Relaxed structures from a DFT study of cyclo[CCHCHCHCHCH] adsorbed on Ir(211)

They can include metastable forms and reference structures, such as a clean host or a free molecule. Learned potentials proposed many of the starting structures, and made any amorphous part.

A slab (C6H5Ir72), relaxed in rev-vdW-DF2 with the first 36 atoms held:
83
Lattice="10.5678 0 0 -2.1136 10.3543 0 0 0 27.5" pbc="T T F"
Ir 9.511 0.863 6
Ir 7.397 2.589 6
Ir 5.284 4.314 6
Ir 3.17 6.04 6
Ir 1.057 7.766 6
Ir -1.057 9.492 6
Ir 3.523 0 6.788
Ir 1.409 1.726 6.788
Ir -0.705 3.451 6.788
Ir 7.75 5.177 6.788
Ir 5.636 6.903 6.788
Ir 3.523 8.629 6.788
Ir 5.988 0.863 7.575
Ir 3.875 2.589 7.575
Ir 1.761 4.314 7.575
Ir -0.352 6.04 7.575
Ir 8.102 7.766 7.575
Ir 5.988 9.492 7.575
Ir 0 0 8.363
Ir 8.454 1.726 8.363
Ir 6.341 3.451 8.363
Ir 4.227 5.177 8.363
Ir 2.114 6.903 8.363
Ir 0 8.629 8.363
Ir 2.466 0.863 9.151
Ir 0.352 2.589 9.151
Ir 8.806 4.314 9.151
Ir 6.693 6.04 9.151
Ir 4.579 7.766 9.151
Ir 2.466 9.492 9.151
Ir 7.045 0 9.938
Ir 4.932 1.726 9.938
Ir 2.818 3.451 9.938
Ir 0.705 5.177 9.938
Ir -1.409 6.903 9.938
Ir 7.045 8.629 9.938
Ir 9.496 0.844 10.745
Ir 7.388 2.565 10.738
Ir 5.266 4.298 10.707
Ir 3.171 6.041 10.696
Ir 1.045 7.745 10.707
Ir -1.078 9.477 10.738
Ir 7.731 5.158 11.443
Ir 1.394 10.332 11.443
Ir 1.382 1.708 11.464
Ir 9.851 3.421 11.464
Ir 5.614 6.879 11.456
Ir 3.504 8.602 11.456
Ir 3.878 2.593 12.241
Ir 1.773 4.328 12.24
Ir -0.348 6.044 12.242
Ir 6.015 0.852 12.27
Ir 8.086 7.789 12.27
Ir 5.993 9.496 12.271
Ir 6.338 3.463 13.135
Ir 4.218 5.164 13.132
Ir 2.104 6.891 13.132
Ir 0.014 8.627 13.134
Ir 8.421 1.743 13.274
Ir -2.088 10.325 13.278
Ir 2.514 0.847 13.763
Ir 8.782 4.356 13.762
Ir 6.668 5.995 13.772
Ir 4.537 7.712 13.773
Ir 2.427 9.458 13.772
Ir 0.385 2.628 13.854
Ir 4.867 1.669 14.486
Ir 2.801 3.39 14.495
Ir 0.648 5.147 14.495
Ir 9.118 6.826 14.486
Ir 6.969 8.464 14.547
Ir 4.788 10.243 14.544
C 10.024 1.478 15.21
C 0.027 0.195 15.545
C 8.649 1.769 15.543
H 1.101 0.167 15.771
H 8.402 2.813 15.771
C 7.816 0.765 16.223
C 7.672 9.526 16.223
C 6.271 9.807 16.478
H 7.061 1.136 16.923
H 8.19 8.857 16.916
H 5.742 9.155 17.174

A slab (C6H5Ir72), relaxed in rev-vdW-DF2 with the first 36 atoms held:
83
Lattice="10.5678 0 0 -2.1136 10.3543 0 0 0 27.5" pbc="T T F"
Ir 9.511 0.863 6
Ir 7.397 2.589 6
Ir 5.284 4.314 6
Ir 3.17 6.04 6
Ir 1.057 7.766 6
Ir -1.057 9.492 6
Ir 3.523 0 6.788
Ir 1.409 1.726 6.788
Ir -0.705 3.451 6.788
Ir 7.75 5.177 6.788
Ir 5.636 6.903 6.788
Ir 3.523 8.629 6.788
Ir 5.988 0.863 7.575
Ir 3.875 2.589 7.575
Ir 1.761 4.314 7.575
Ir -0.352 6.04 7.575
Ir 8.102 7.766 7.575
Ir 5.988 9.492 7.575
Ir 0 0 8.363
Ir 8.454 1.726 8.363
Ir 6.341 3.451 8.363
Ir 4.227 5.177 8.363
Ir 2.114 6.903 8.363
Ir 0 8.629 8.363
Ir 2.466 0.863 9.151
Ir 0.352 2.589 9.151
Ir 8.806 4.314 9.151
Ir 6.693 6.04 9.151
Ir 4.579 7.766 9.151
Ir 2.466 9.492 9.151
Ir 7.045 0 9.938
Ir 4.932 1.726 9.938
Ir 2.818 3.451 9.938
Ir 0.705 5.177 9.938
Ir -1.409 6.903 9.938
Ir 7.045 8.629 9.938
Ir 9.496 0.844 10.719
Ir 7.38 2.569 10.719
Ir 5.271 4.291 10.718
Ir 3.157 6.021 10.717
Ir 1.039 7.749 10.715
Ir -1.072 9.472 10.718
Ir 1.392 1.7 11.456
Ir 9.843 3.428 11.454
Ir 7.732 5.149 11.458
Ir 5.62 6.876 11.457
Ir 3.499 8.601 11.457
Ir 1.389 10.332 11.452
Ir 5.984 0.876 12.262
Ir 3.864 2.608 12.282
Ir 1.763 4.322 12.274
Ir -0.34 6.048 12.255
Ir 8.116 7.765 12.26
Ir 5.995 9.497 12.255
Ir 6.341 3.455 13.147
Ir 4.235 5.187 13.124
Ir 2.11 6.901 13.126
Ir 8.451 1.725 13.152
Ir 0.004 8.63 13.15
Ir -2.112 10.352 13.154
Ir 2.458 0.831 13.768
Ir 0.32 2.555 13.762
Ir 8.802 4.299 13.78
Ir 6.685 6.03 13.779
Ir 4.578 7.758 13.777
Ir 2.46 9.472 13.778
Ir 4.882 1.637 14.503
Ir 9.105 6.824 14.502
Ir 6.993 8.553 14.502
Ir 4.875 10.284 14.501
Ir 2.792 3.378 14.555
Ir 0.649 5.106 14.571
C 1.918 4.755 16.138
H 2.706 6.785 16.242
H 1.231 2.715 16.623
C 2.787 5.774 16.645
C 2.053 3.429 16.708
C 3.734 5.492 17.611
C 3.066 3.17 17.679
H 4.387 6.292 17.965
H 3.146 2.163 18.093
C 3.898 4.181 18.11
H 4.676 3.975 18.847

A slab (C6H5Ir72), relaxed in rev-vdW-DF2 with the first 36 atoms held:
83
Lattice="10.5678 0 0 -2.1136 10.3543 0 0 0 27.5" pbc="T T F"
Ir 9.511 0.863 6
Ir 7.397 2.589 6
Ir 5.284 4.314 6
Ir 3.17 6.04 6
Ir 1.057 7.766 6
Ir -1.057 9.492 6
Ir 3.523 0 6.788
Ir 1.409 1.726 6.788
Ir -0.705 3.451 6.788
Ir 7.75 5.177 6.788
Ir 5.636 6.903 6.788
Ir 3.523 8.629 6.788
Ir 5.988 0.863 7.575
Ir 3.875 2.589 7.575
Ir 1.761 4.314 7.575
Ir -0.352 6.04 7.575
Ir 8.102 7.766 7.575
Ir 5.988 9.492 7.575
Ir 0 0 8.363
Ir 8.454 1.726 8.363
Ir 6.341 3.451 8.363
Ir 4.227 5.177 8.363
Ir 2.114 6.903 8.363
Ir 0 8.629 8.363
Ir 2.466 0.863 9.151
Ir 0.352 2.589 9.151
Ir 8.806 4.314 9.151
Ir 6.693 6.04 9.151
Ir 4.579 7.766 9.151
Ir 2.466 9.492 9.151
Ir 7.045 0 9.938
Ir 4.932 1.726 9.938
Ir 2.818 3.451 9.938
Ir 0.705 5.177 9.938
Ir -1.409 6.903 9.938
Ir 7.045 8.629 9.938
Ir 9.505 0.85 10.72
Ir 7.387 2.571 10.719
Ir 5.273 4.297 10.711
Ir 3.157 6.024 10.721
Ir 1.041 7.75 10.72
Ir -1.066 9.468 10.733
Ir 9.853 3.438 11.442
Ir 1.4 1.696 11.456
Ir 7.729 5.159 11.451
Ir 5.622 6.881 11.459
Ir 3.493 8.608 11.484
Ir 1.403 10.316 11.486
Ir 1.761 4.318 12.25
Ir 5.995 0.861 12.257
Ir 3.888 2.585 12.258
Ir -0.361 6.052 12.258
Ir 8.086 7.804 12.306
Ir 5.984 9.5 12.267
Ir 8.484 1.73 13.125
Ir 6.356 3.444 13.143
Ir 4.232 5.163 13.132
Ir 2.092 6.876 13.122
Ir 0.007 8.629 13.158
Ir 8.451 10.351 13.156
Ir 2.451 0.848 13.779
Ir 0.346 2.579 13.77
Ir 8.806 4.287 13.772
Ir 6.706 5.991 13.76
Ir 4.551 7.71 13.754
Ir 2.445 9.443 13.966
Ir 7.032 0.089 14.528
Ir 4.826 1.741 14.496
Ir 2.751 3.396 14.499
Ir 0.642 5.106 14.502
Ir 9.114 6.806 14.513
Ir 6.948 8.511 14.612
C 3.52 9.077 15.713
C 4.263 7.798 15.852
H 3.679 6.916 16.146
C 5.662 7.865 16.358
C 4.013 10.24 16.444
C 6.264 9.123 16.683
C 5.434 10.327 16.683
H 5.448 0.68 16.782
H 6.085 6.95 16.776
H 7.953 0.88 17.135
H 7.185 9.146 17.271

A slab (C6H5Ir72), relaxed in rev-vdW-DF2 with the first 36 atoms held:
83
Lattice="10.5678 0 0 -2.1136 10.3543 0 0 0 27.5" pbc="T T F"
Ir 9.511 0.863 6
Ir 7.397 2.589 6
Ir 5.284 4.314 6
Ir 3.17 6.04 6
Ir 1.057 7.766 6
Ir -1.057 9.492 6
Ir 3.523 0 6.788
Ir 1.409 1.726 6.788
Ir -0.705 3.451 6.788
Ir 7.75 5.177 6.788
Ir 5.636 6.903 6.788
Ir 3.523 8.629 6.788
Ir 5.988 0.863 7.575
Ir 3.875 2.589 7.575
Ir 1.761 4.314 7.575
Ir -0.352 6.04 7.575
Ir 8.102 7.766 7.575
Ir 5.988 9.492 7.575
Ir 0 0 8.363
Ir 8.454 1.726 8.363
Ir 6.341 3.451 8.363
Ir 4.227 5.177 8.363
Ir 2.114 6.903 8.363
Ir 0 8.629 8.363
Ir 2.466 0.863 9.151
Ir 0.352 2.589 9.151
Ir 8.806 4.314 9.151
Ir 6.693 6.04 9.151
Ir 4.579 7.766 9.151
Ir 2.466 9.492 9.151
Ir 7.045 0 9.938
Ir 4.932 1.726 9.938
Ir 2.818 3.451 9.938
Ir 0.705 5.177 9.938
Ir -1.409 6.903 9.938
Ir 7.045 8.629 9.938
Ir 9.497 0.846 10.713
Ir 7.378 2.57 10.731
Ir 5.266 4.297 10.72
Ir 3.153 6.027 10.718
Ir 1.046 7.753 10.719
Ir -1.071 9.473 10.72
Ir 1.396 1.7 11.449
Ir 9.844 3.437 11.444
Ir 7.732 5.158 11.449
Ir 5.61 6.886 11.45
Ir 3.496 8.618 11.485
Ir 1.398 10.326 11.486
Ir 1.771 4.319 12.25
Ir -0.352 6.052 12.25
Ir 5.993 0.87 12.283
Ir 3.907 2.575 12.285
Ir 8.099 7.774 12.251
Ir 5.98 9.513 12.266
Ir 10.556 0.008 13.142
Ir 8.465 1.743 13.127
Ir 6.333 3.456 13.142
Ir 4.23 5.175 13.145
Ir -0.021 8.627 13.148
Ir 2.111 6.907 13.15
Ir 2.397 0.874 13.753
Ir 0.324 2.585 13.768
Ir 8.792 4.31 13.772
Ir 6.684 6.022 13.775
Ir 4.595 7.715 13.761
Ir 2.389 9.419 13.896
Ir 2.707 3.437 14.487
Ir 0.638 5.107 14.495
Ir 9.097 6.835 14.5
Ir 7.016 8.54 14.49
Ir 4.965 10.271 14.538
Ir 4.862 1.752 14.652
C 2.641 10.035 15.81
C 3.989 0.764 16.405
C 3.997 9.8 16.355
H 2.901 0.73 16.498
C 6.886 0.629 16.603
C 6.149 1.896 16.561
H 6.712 2.824 16.676
C 4.738 1.92 16.826
H 4.243 8.826 16.782
H 7.84 0.594 17.136
H 4.249 2.795 17.258

A slab (C6H5Ir72), relaxed in rev-vdW-DF2 with the first 36 atoms held:
83
Lattice="10.5678 0 0 -2.1136 10.3543 0 0 0 27.5" pbc="T T F"
Ir 9.511 0.863 6
Ir 7.397 2.589 6
Ir 5.284 4.314 6
Ir 3.17 6.04 6
Ir 1.057 7.766 6
Ir -1.057 9.492 6
Ir 3.523 0 6.788
Ir 1.409 1.726 6.788
Ir -0.705 3.451 6.788
Ir 7.75 5.177 6.788
Ir 5.636 6.903 6.788
Ir 3.523 8.629 6.788
Ir 5.988 0.863 7.575
Ir 3.875 2.589 7.575
Ir 1.761 4.314 7.575
Ir -0.352 6.04 7.575
Ir 8.102 7.766 7.575
Ir 5.988 9.492 7.575
Ir 0 0 8.363
Ir 8.454 1.726 8.363
Ir 6.341 3.451 8.363
Ir 4.227 5.177 8.363
Ir 2.114 6.903 8.363
Ir 0 8.629 8.363
Ir 2.466 0.863 9.151
Ir 0.352 2.589 9.151
Ir 8.806 4.314 9.151
Ir 6.693 6.04 9.151
Ir 4.579 7.766 9.151
Ir 2.466 9.492 9.151
Ir 7.045 0 9.938
Ir 4.932 1.726 9.938
Ir 2.818 3.451 9.938
Ir 0.705 5.177 9.938
Ir -1.409 6.903 9.938
Ir 7.045 8.629 9.938
Ir 9.491 0.846 10.717
Ir 7.38 2.57 10.717
Ir 5.269 4.296 10.719
Ir 3.153 6.022 10.718
Ir 1.044 7.747 10.716
Ir -1.072 9.474 10.718
Ir 1.386 1.704 11.458
Ir 9.84 3.43 11.455
Ir 7.73 5.155 11.457
Ir 5.615 6.88 11.455
Ir 3.504 8.606 11.453
Ir 1.387 10.326 11.461
Ir 6.001 0.864 12.26
Ir 3.878 2.598 12.254
Ir 1.757 4.329 12.26
Ir -0.348 6.056 12.253
Ir 8.112 7.769 12.274
Ir 6.009 9.484 12.28
Ir 0.006 0.01 13.112
Ir 2.113 6.909 13.145
Ir -0.001 8.623 13.139
Ir 8.455 1.737 13.15
Ir 6.338 3.451 13.152
Ir 4.221 5.178 13.156
Ir 2.456 0.862 13.78
Ir 0.344 2.582 13.781
Ir 8.794 4.306 13.775
Ir 6.656 6.007 13.762
Ir 4.556 7.752 13.773
Ir 2.452 9.483 13.781
Ir 4.873 1.655 14.501
Ir 2.754 3.386 14.502
Ir 0.635 5.116 14.501
Ir 4.858 10.29 14.503
Ir 9.095 6.826 14.579
Ir 6.986 8.598 14.556
H -1.662 9.661 16.04
C 8.148 7.596 16.22
C 8.126 9.022 16.467
H 7.379 5.684 16.936
C 7.386 6.764 17.102
C 7.335 9.549 17.532
H 9.454 0.274 17.701
C 6.666 7.307 18.149
C 6.618 8.704 18.353
H 6.101 6.646 18.809
H 6.016 9.112 19.166
